Relaxed structures: F-43m CdS(110) on P42/nmc HfO2(100)

3 cells of CdS(110) on 4 of HfO2(100), with [1-1-2] along [010]; the film is strained by +1.5% and −0.7% in the plane and −0.4% along its normal. The learned potential PET-MAD placed the film on the substrate, for up to three pairs of terminations. DFT then relaxed up to 6 Å on each side of the interface, with the rest of the substrate held and the rest of the film rigid, and the same atoms of each slab alone.

The strained slab of F-43m CdS(110) alone (33 Cd and 33 S atoms), relaxed in r2SCAN+rVV10:
66
Lattice="7.1284 0 0 0 10.3046 0 0 0 34.56" pbc="T T F"
S 1.443 0.387 6.837
S 3.819 3.822 6.837
S 6.195 7.257 6.837
Cd 1.698 2.745 7.477
Cd 4.075 6.18 7.478
Cd 6.451 9.615 7.477
Cd 4.944 3.006 8.924
Cd 0.191 6.441 8.924
Cd 2.567 9.876 8.924
S 4.937 0.464 9.085
S 0.185 3.899 9.085
S 2.561 7.334 9.085
S 1.388 0.452 11.058
Cd 1.387 2.994 11.144
S 3.764 3.887 11.058
Cd 3.763 6.428 11.144
S 6.14 7.322 11.058
Cd 6.139 9.863 11.144
S 4.919 0.479 13.149
S 0.167 3.914 13.149
S 2.543 7.349 13.149
Cd 4.917 3.026 13.151
Cd 0.165 6.461 13.151
Cd 2.541 9.896 13.151
S 1.355 0.479 15.214
Cd 1.353 3.026 15.216
S 3.731 3.914 15.214
Cd 3.729 6.461 15.216
S 6.107 7.349 15.214
Cd 6.105 9.896 15.216
S 4.919 0.479 17.279
Cd 4.917 3.026 17.281
S 0.167 3.914 17.279
Cd 0.165 6.461 17.281
S 2.543 7.349 17.279
Cd 2.541 9.896 17.281
S 1.355 0.479 19.344
Cd 1.353 3.026 19.346
S 3.731 3.914 19.344
Cd 3.729 6.461 19.346
S 6.107 7.349 19.344
Cd 6.105 9.896 19.346
S 4.919 0.479 21.409
Cd 4.917 3.026 21.411
S 0.167 3.914 21.409
Cd 0.165 6.461 21.411
S 2.543 7.349 21.409
Cd 2.541 9.896 21.411
Cd 1.386 2.995 23.415
Cd 3.762 6.43 23.415
Cd 6.138 9.865 23.415
S 1.388 0.453 23.503
S 3.764 3.888 23.503
S 6.14 7.322 23.503
S 4.937 0.465 25.476
S 0.184 3.9 25.476
S 2.561 7.335 25.476
Cd 4.944 3.007 25.637
Cd 0.191 6.442 25.637
Cd 2.568 9.877 25.637
Cd 1.701 2.745 27.082
Cd 4.078 6.18 27.082
Cd 6.454 9.615 27.082
S 1.448 0.386 27.723
S 3.824 3.821 27.723
S 6.2 7.256 27.723
